Relaxed structures: P-3m1 Ba3MgNb2O9(11-20) on F-43m GaAs(110)

1 cell of Ba3MgNb2O9(11-20) on 3 of GaAs(110), with [0001] along [1-1-2]; the film is strained by −1.9% and −2.1% in the plane and +1.4% along its normal. The learned potential PET-MAD placed the film on the substrate, for up to three pairs of terminations. DFT then relaxed up to 6 Å on each side of the interface, with the rest of the substrate held and the rest of the film rigid, and the same atoms of each slab alone.

The strained slab of P-3m1 Ba3MgNb2O9(11-20) alone (21 Ba, 7 Mg, 14 Nb and 63 O atoms), relaxed in r2SCAN+rVV10:
105
Lattice="3.9949 5.6497 0 -7.9899 5.6497 0 0 0 33.6" pbc="T T F"
O -4.135 6.417 6.635
O -1.346 7.396 6.745
O -6.974 5.512 6.931
Ba -3.413 8.81 7.716
Nb -5.46 6.167 7.827
O 0.78 6.103 7.888
O -6.123 8.03 7.918
Ba -2.269 5.18 8.02
Ba -0.693 1.322 8.147
O -4.695 4.06 8.084
Nb -0.256 7.785 8.129
Mg 1.259 4.222 8.32
O -2.69 2.736 9.432
O -4.155 6.499 9.401
O -0.17 3.717 9.503
O 2.674 4.685 9.516
O -1.364 7.318 9.523
O -6.747 5.664 9.629
Ba -4.751 4.207 10.909
Mg -2.804 6.965 10.946
Ba -6.011 7.902 10.941
O -0.77 1.362 10.967
Nb -1.381 3.287 10.978
O -2.117 5.044 10.977
Ba 0.6 6.041 11.049
O -3.38 8.906 10.96
Nb -4.056 10.671 10.954
O -2.744 2.756 12.421
O -0.122 3.68 12.377
O 2.625 4.66 12.379
O -6.741 5.585 12.419
O -4.114 6.502 12.466
O -1.377 7.488 12.468
Ba -0.748 1.344 13.882
O -4.74 4.17 13.881
Mg 1.251 4.17 13.882
Ba -2.07 5.104 13.883
Nb -5.353 6.128 13.881
O 0.587 6.097 13.88
O -6.074 7.893 13.881
Nb -0.134 7.863 13.881
Ba -3.417 8.888 13.881
O -2.746 2.76 15.34
O -6.739 5.58 15.342
O -4.117 6.505 15.297
O -1.37 7.484 15.299
O -0.12 3.677 15.387
O 2.618 4.663 15.389
O -0.745 1.345 16.802
Nb -1.358 3.303 16.802
Ba -4.743 4.169 16.803
O -2.079 5.068 16.802
Ba 0.578 6.064 16.802
Mg -2.744 6.994 16.802
Ba -6.065 7.929 16.803
O -3.408 8.922 16.801
Nb -4.129 10.688 16.802
O -0.122 3.68 18.218
O 2.625 4.66 18.22
O -2.744 2.756 18.263
O -6.741 5.585 18.261
O -4.114 6.502 18.307
O -1.377 7.488 18.309
Ba -0.748 1.344 19.724
O -4.74 4.17 19.723
Mg 1.251 4.17 19.723
Ba -2.07 5.104 19.724
Nb -5.353 6.128 19.723
O 0.587 6.097 19.722
O -6.074 7.893 19.723
Nb -0.134 7.863 19.723
Ba -3.417 8.888 19.723
O -4.117 6.505 21.139
O -1.37 7.484 21.141
O -2.746 2.76 21.181
O -0.12 3.677 21.228
O 2.618 4.663 21.23
O -6.739 5.58 21.184
O -0.774 1.361 22.639
Nb -1.378 3.289 22.636
O -2.114 5.046 22.626
Ba 0.601 6.042 22.554
O -3.381 8.906 22.636
Ba -4.751 4.208 22.694
Mg -2.8 6.966 22.664
Ba -6.014 7.902 22.659
Nb -4.056 10.669 22.654
O -6.748 5.669 23.978
O -0.165 3.715 24.1
O 2.68 4.681 24.093
O -1.37 7.33 24.096
O -2.677 2.746 24.192
O -4.16 6.499 24.203
Mg 1.262 4.215 25.289
Ba -0.688 1.308 25.453
O -4.683 4.066 25.52
Nb -0.245 7.793 25.478
Ba -2.266 5.188 25.609
O 0.772 6.094 25.703
O -6.127 8.021 25.691
Nb -5.455 6.163 25.77
Ba -3.407 8.802 25.919
O -6.97 5.503 26.672
O -1.319 7.413 26.879
O -4.126 6.434 26.96
